Relaxed point defects in LaCa5GeSbN2 (Pmmm)

Each is one defect in a periodic cell, named by the atoms that it adds and removes. Nearby atoms may have rearranged, and its site needn't be the most stable one. Unless it was free, the lattice is the bulk crystal's, which may come from another functional.

One N vacancy (Ca30Ge6La6N11Sb6), relaxed in r2SCAN:
59
Lattice="-6.8434 6.8558 4.9119 -6.8434 -6.8558 4.9119 6.8434 -20.5675 9.8239" pbc="T T T"
Ca -1.79 -1.694 2.428
Ca -3.41 -3.428 4.784
La 0 -6.856 4.912
Ge -3.418 -6.828 4.932
Sb -6.823 -3.428 4.925
Ge -3.418 -0.027 4.932
Sb -6.842 3.428 4.911
Ca -8.633 1.694 7.34
Ca -5.046 -11.994 7.36
Ca -1.797 -11.994 7.376
Ca 1.79 -12.017 7.396
N -3.422 -10.284 7.368
Ca -5.046 -8.574 7.36
Ca -1.797 -8.574 7.376
N -6.832 -6.847 7.366
N -0.011 -6.847 7.37
Ca -8.649 -5.151 7.364
Ca -5.104 -5.24 7.356
Ca -1.74 -5.24 7.38
N -10.265 -3.428 7.371
Ca -8.649 -1.705 7.364
Ca -5.104 -1.616 7.356
N -6.832 -0.009 7.366
Sb -0.02 -17.14 9.811
Ca 3.422 -17.14 9.824
Ge -3.425 -13.739 9.804
La 0.016 -13.711 9.844
Sb -6.861 -10.284 9.838
Ca -3.431 -10.284 9.824
Sb -0.002 -10.284 9.825
La -6.843 -6.856 9.824
Ge -3.425 -6.828 9.804
Ca -10.255 -3.428 9.823
Sb -6.826 -3.428 9.81
Ca -3.433 -17.14 9.951
Ca 1.799 -22.263 12.265
N 0 -20.567 12.28
Ca -1.799 -18.872 12.295
Ca 1.801 -18.859 12.286
N -3.427 -17.14 12.287
Ca -5.053 -15.406 12.308
Ca -1.799 -15.407 12.295
Ca 1.801 -15.42 12.286
N 0 -13.712 12.28
Ca -5.038 -12.007 12.283
Ca -1.801 -12.003 12.274
N -3.421 -10.284 12.277
Ca -5.038 -8.561 12.283
Ca -1.801 -8.564 12.274
Ca -8.583 -8.471 12.291
N -6.855 -6.865 12.282
Ge -3.422 -20.565 14.736
La -0.016 -20.566 14.716
Ca -3.422 -17.14 14.736
Ge -3.422 -13.714 14.736
La -0.016 -13.713 14.716
La -6.827 -13.713 14.755
Ca -5.044 -18.872 17.177
N -3.416 -17.14 17.185
